Relaxed point defects in HfAs2 (Pnma)

Each is one defect in a periodic cell, named by the atoms that it adds and removes. Nearby atoms may have rearranged, and its site needn't be the most stable one. Unless it was free, the lattice is the bulk crystal's, which may come from another functional.

One interstitial He atom (As32HeHf16), relaxed in r2SCAN with the lattice free:
49
Lattice="6.8164 7.4082 0.0051 -6.8164 7.4082 -0.0051 -6.8097 0 8.9925" pbc="T T T"
As -6.005 8.334 0.348
As 0.821 4.627 0.363
As 0.821 8.337 0.363
As 0.812 12.039 0.353
As -4.014 6.482 1.155
As 2.881 6.482 1.31
As -3.946 10.19 1.302
As 2.871 10.183 1.308
Hf -1.851 0.922 1.429
Hf -1.841 4.607 1.42
Hf -1.841 8.358 1.42
Hf -1.851 12.043 1.429
Hf -5.259 4.626 3.016
Hf 1.573 4.635 3.021
Hf -5.259 8.338 3.016
Hf 1.573 8.33 3.021
As -0.526 2.77 3.143
As -7.348 6.482 3.137
He -2.858 6.482 3.066
As -0.465 6.482 3.141
As -0.526 10.194 3.143
As -2.57 0.913 4.098
As -2.586 4.529 4.142
As -2.586 8.435 4.142
As -2.57 12.051 4.098
As -4.178 13.89 4.848
As -4.205 2.751 4.867
As -4.237 6.482 4.91
As -4.205 10.213 4.867
As -6.232 4.638 5.812
As -6.232 8.326 5.812
As 0.563 8.341 5.8
As -6.253 12.032 5.795
Hf -8.336 6.482 5.934
Hf -1.528 6.482 5.916
Hf -8.332 10.163 5.939
Hf -1.516 10.209 5.944
Hf -4.93 2.775 7.525
Hf -4.933 6.482 7.538
Hf -4.93 10.189 7.525
Hf -4.955 13.89 7.485
As -9.655 4.637 7.643
As -2.831 4.625 7.645
As -9.655 8.327 7.643
As -2.831 8.339 7.645
As -7.605 2.781 8.593
As -7.602 6.482 8.598
As -0.792 6.482 8.581
As -7.605 10.184 8.593
